Relaxed structures: P-3m1 La2O3(01-11) on I41/amd LuPO4(100)

3 cells of La2O3(01-11) on 2 of LuPO4(100), with [1-101] along [01-1]; the film is strained by +0.4% and −3.7% in the plane and +1.7% along its normal. The learned potential PET-MAD placed the film on the substrate, for up to three pairs of terminations. DFT then relaxed up to 6 Å on each side of the interface, with the rest of the substrate held and the rest of the film rigid, and the same atoms of each slab alone.

The interface (42 La, 24 Lu, 159 O and 24 P atoms), relaxed in r2SCAN+rVV10:
249
Lattice="5.9127 6.7079 0 -5.9127 6.7079 0 0 0 53.76" pbc="T T F"
O -1.014 3.353 6.752
O -0.467 6.71 6.751
O 5.445 6.71 6.751
O -1.013 10.06 6.752
O 1.014 2.176 7.855
P 0.005 3.354 7.862
O 1.014 4.531 7.853
O -2.493 5.53 7.854
O 3.42 5.53 7.854
P -1.483 6.708 7.863
P 4.429 6.708 7.863
O -2.493 7.885 7.857
O 3.42 7.885 7.857
O 1.014 8.884 7.855
P 0.005 10.062 7.862
O 1.015 11.239 7.853
Lu -2.876 3.356 8.006
Lu -4.515 6.709 8.004
Lu 1.398 6.709 8.004
Lu -2.876 10.064 8.006
O -0.879 3.354 9.155
O -0.597 6.707 9.154
O 5.315 6.707 9.154
O -0.879 10.062 9.155
O 2.456 3.355 10.14
O -3.937 6.706 10.141
O 1.975 6.706 10.141
O 2.456 10.063 10.14
O 0.534 2.158 11.337
Lu -1.453 3.357 11.318
P 1.494 3.355 11.339
O 0.534 4.551 11.339
O -2.013 5.511 11.338
O 3.899 5.511 11.338
P -2.972 6.708 11.338
Lu -0.023 6.711 11.318
P 2.94 6.708 11.338
Lu 5.889 6.711 11.318
O -2.014 7.905 11.337
O 3.899 7.905 11.337
O 0.534 8.866 11.337
Lu -1.453 10.065 11.318
P 1.494 10.063 11.339
O 0.534 11.258 11.339
O 2.441 3.354 12.544
O -3.919 6.708 12.544
O 1.994 6.708 12.544
O 2.441 10.062 12.544
O -0.963 3.354 13.507
O -0.516 6.708 13.507
O 5.397 6.708 13.507
O -0.963 10.062 13.507
O 0.963 2.158 14.702
Lu -2.956 3.354 14.702
P 0 3.354 14.702
Lu 2.956 3.354 14.702
O 0.963 4.55 14.702
O -2.441 5.512 14.702
O 3.472 5.512 14.702
Lu -4.434 6.708 14.702
P -1.478 6.708 14.702
Lu 1.478 6.708 14.702
P 4.434 6.708 14.702
O -2.441 7.904 14.702
O 3.472 7.904 14.702
O 0.963 8.866 14.702
P 0 10.062 14.702
O 0.963 11.258 14.702
O -0.963 3.354 15.898
O -0.516 6.708 15.898
O 5.397 6.708 15.898
O -0.963 10.062 15.898
O 2.441 3.354 16.861
O -3.919 6.708 16.861
O 1.994 6.708 16.861
O 2.441 10.062 16.861
Lu 0 0 18.056
O 0.516 2.158 18.056
Lu -1.478 3.354 18.056
P 1.478 3.354 18.056
O 0.516 4.55 18.056
O -1.994 5.512 18.056
O 3.919 5.512 18.056
P -2.956 6.708 18.056
Lu 0 6.708 18.056
P 2.956 6.708 18.056
O -1.994 7.904 18.056
O 3.919 7.904 18.056
O 0.516 8.866 18.056
Lu -1.478 10.062 18.056
P 1.478 10.062 18.056
O 0.516 11.258 18.056
O 2.441 3.354 19.252
O -3.919 6.708 19.252
O 1.994 6.708 19.252
O 2.441 10.062 19.252
O -0.963 3.354 20.215
O -0.516 6.708 20.215
O 5.397 6.708 20.215
O -0.963 10.062 20.215
O 0.967 2.157 21.427
Lu -2.951 3.352 21.404
P 0 3.355 21.416
O 0.975 4.545 21.411
O -2.454 5.511 21.411
O 3.464 5.507 21.394
Lu -4.45 6.704 21.412
P -1.477 6.7 21.417
Lu 1.479 6.703 21.412
P 4.433 6.703 21.421
O -2.444 7.899 21.43
O 3.465 7.902 21.414
O 0.969 8.865 21.424
Lu -2.951 10.061 21.407
P 0.001 10.062 21.413
O 0.974 11.254 21.41
O -0.968 3.369 22.611
O -0.509 6.674 22.611
O 5.382 6.694 22.627
O -0.968 10.073 22.602
O 2.453 3.373 23.6
O 2.035 6.643 23.557
O -3.944 6.698 23.582
O 2.467 10.091 23.584
O -1.955 7.902 24.646
O 0.483 2.17 24.704
P -2.936 6.734 24.722
O 0.519 8.841 24.673
P 1.447 10.064 24.724
O 0.498 11.27 24.748
Lu -1.477 3.325 24.794
P 1.454 3.353 24.757
O 0.503 4.565 24.778
O -2.02 5.49 24.797
Lu -0.019 6.705 24.814
P 2.944 6.697 24.788
O 3.895 7.907 24.788
Lu -1.476 10.03 24.782
Lu 0.02 0.038 24.884
O 3.924 5.503 24.935
O 2.312 3.341 26.038
O 1.947 6.709 25.953
O -3.771 6.803 26.012
O 2.298 10.012 26.009
O -0.95 9.823 26.814
O -0.98 3.635 26.933
O 5.53 6.905 26.926
O -0.548 6.629 27.007
La -2.685 5.093 27.557
La 0.997 4.931 27.749
La 4.492 5.12 27.859
La 0.875 8.539 27.891
La -2.91 8.571 28.208
La -1.285 1.793 28.394
O 2.708 6.953 28.469
O 2.628 9.976 28.899
O 2.817 3.996 28.982
O 0.84 2.121 29.174
O -3.028 6.316 29.444
O -0.895 8.751 29.363
O 0.56 5.443 29.932
O -0.911 12.299 30.039
La 2.738 6.601 30.853
La -4.987 6.788 30.872
La -1.095 6.797 30.917
O -1.298 1.696 31.04
La 0.884 3.463 31.232
O 1.002 8.329 31.346
La -1.144 10.219 31.271
O -3.079 8.476 31.407
La 2.791 10.09 31.356
O -1.196 4.56 32
O 2.796 4.588 32.034
O 0.928 11.327 31.978
O -5.056 7.188 33.171
O -1.114 7.188 33.171
O 2.827 7.188 33.171
La -1.114 1.573 33.873
La -3.085 8.281 33.873
La 0.856 8.281 33.873
O 0.856 3.339 34.124
O -1.115 10.047 34.124
O 2.827 10.047 34.124
La -1.115 5.105 34.374
La 2.827 5.105 34.374
La 0.856 11.812 34.374
O -3.085 6.198 35.077
O 0.856 6.198 35.077
O 4.798 6.198 35.077
O -1.114 2.078 36.186
O -3.085 8.785 36.186
O 0.856 8.785 36.186
La 0.856 3.171 36.888
La -1.114 9.879 36.888
La 2.827 9.879 36.888
O -1.115 4.937 37.139
O 2.827 4.937 37.139
O 0.856 11.645 37.139
La -3.085 6.702 37.389
La 0.856 6.702 37.389
La 4.798 6.702 37.389
O 0.856 1.088 38.092
O -1.115 7.796 38.092
O 2.827 7.796 38.092
O -3.085 3.675 39.201
O 0.856 3.675 39.201
O -1.114 10.383 39.201
La -1.114 4.769 39.904
La 2.827 4.769 39.904
La 0.857 11.477 39.904
O -3.086 6.535 40.154
O 0.856 6.535 40.154
O 4.798 6.535 40.154
La 0.856 1.592 40.405
La -1.114 8.3 40.405
La 2.827 8.3 40.405
O -1.114 2.686 41.107
O -3.085 9.394 41.107
O 0.856 9.394 41.107
O -1.113 5.323 42.191
O 2.829 5.323 42.191
O 0.858 12.031 42.191
La -3.085 6.428 42.865
La 0.857 6.428 42.865
La 4.799 6.428 42.865
O 0.856 1.47 43.24
O -1.115 8.178 43.24
O 2.827 8.178 43.24
La -1.115 3.257 43.439
La 2.826 3.257 43.439
La 0.855 9.965 43.439
O -3.085 4.392 44.087
O 0.857 4.392 44.087
O -1.114 11.1 44.087
O -3.084 6.918 45.148
O 0.857 6.918 45.148
O 4.799 6.918 45.148
La 0.856 1.293 45.821
La -1.115 8.001 45.821
La 2.826 8.001 45.821
O -1.114 3.028 45.977
O -3.085 9.736 45.977
O 0.857 9.736 45.977
La -3.089 4.897 46.38
La 0.853 4.897 46.38
La -1.118 11.605 46.38
O -5.056 6.038 46.99
O -1.115 6.038 46.99
O 2.827 6.038 46.99

The strained slab of P-3m1 La2O3(01-11) alone (42 La and 63 O atoms), relaxed in r2SCAN+rVV10:
105
Lattice="5.9127 6.7079 0 -5.9127 6.7079 0 0 0 33.6" pbc="T T F"
O -1.08 3.715 6.911
O 2.862 3.715 6.911
O 0.891 10.423 6.911
La -3.05 4.838 7.535
La 0.892 4.838 7.535
La -1.079 11.546 7.535
O -5.024 6.721 7.927
O -1.083 6.721 7.927
O 2.859 6.721 7.927
La -1.08 1.738 8.086
La -3.051 8.446 8.086
La 0.891 8.446 8.086
O 0.891 2.825 8.763
O -1.08 9.533 8.763
O 2.862 9.533 8.763
O -3.052 5.381 9.825
O 0.89 5.381 9.825
O -1.081 12.089 9.825
La -5.022 6.503 10.491
La -1.081 6.503 10.491
La 2.861 6.503 10.491
O -1.079 1.589 10.684
O -3.05 8.297 10.684
O 0.891 8.297 10.684
La 0.891 3.338 11.054
La -1.08 10.046 11.054
La 2.862 10.046 11.054
O -1.08 4.437 11.752
O 2.862 4.437 11.752
O 0.891 11.145 11.752
O -5.02 7.104 12.833
O -1.079 7.104 12.833
O 2.863 7.104 12.833
La -1.079 1.49 13.535
La -3.05 8.198 13.535
La 0.892 8.198 13.535
O 0.892 3.256 13.786
O -1.079 9.964 13.786
O 2.863 9.964 13.786
La -1.079 5.021 14.036
La 2.863 5.021 14.036
La 0.892 11.729 14.036
O -3.05 6.115 14.739
O 0.892 6.115 14.739
O 4.834 6.115 14.739
O -1.079 1.994 15.848
O -3.05 8.702 15.848
O 0.892 8.702 15.848
La 0.892 3.088 16.55
La -1.079 9.796 16.55
La 2.863 9.796 16.55
O -1.079 4.854 16.801
O 2.863 4.854 16.801
O 0.892 11.562 16.801
La -3.05 6.619 17.052
La 0.892 6.619 17.052
La 4.834 6.619 17.052
O -5.021 7.713 17.754
O -1.079 7.713 17.754
O 2.863 7.713 17.754
O -3.049 3.592 18.864
O 0.892 3.592 18.864
O -1.079 10.3 18.864
La -1.079 4.686 19.566
La 2.863 4.686 19.566
La 0.892 11.393 19.566
O -3.05 6.452 19.817
O 0.892 6.452 19.817
O 4.834 6.451 19.817
La 0.892 1.509 20.067
La -1.079 8.217 20.067
La 2.863 8.217 20.067
O -1.079 2.603 20.77
O -3.05 9.311 20.77
O 0.892 9.311 20.77
O -1.077 5.24 21.853
O 2.865 5.24 21.853
O 0.894 11.947 21.853
La -3.049 6.345 22.528
La 0.893 6.345 22.528
La 4.834 6.345 22.528
O 0.891 1.386 22.902
O -1.079 8.094 22.902
O 2.862 8.094 22.902
La -1.08 3.174 23.102
La -3.051 9.882 23.102
La 0.891 9.882 23.102
O -3.049 4.309 23.749
O 0.892 4.309 23.749
O -1.078 11.017 23.749
O -3.049 6.834 24.811
O 0.893 6.834 24.811
O 4.835 6.834 24.811
La 0.891 1.209 25.484
La -1.08 7.917 25.484
La 2.862 7.917 25.484
O -1.078 2.945 25.639
O -3.049 9.653 25.639
O 0.893 9.652 25.639
La -3.053 4.814 26.042
La 0.889 4.814 26.042
La -1.082 11.522 26.042
O -5.021 5.954 26.652
O -1.079 5.954 26.652
O 2.863 5.954 26.652
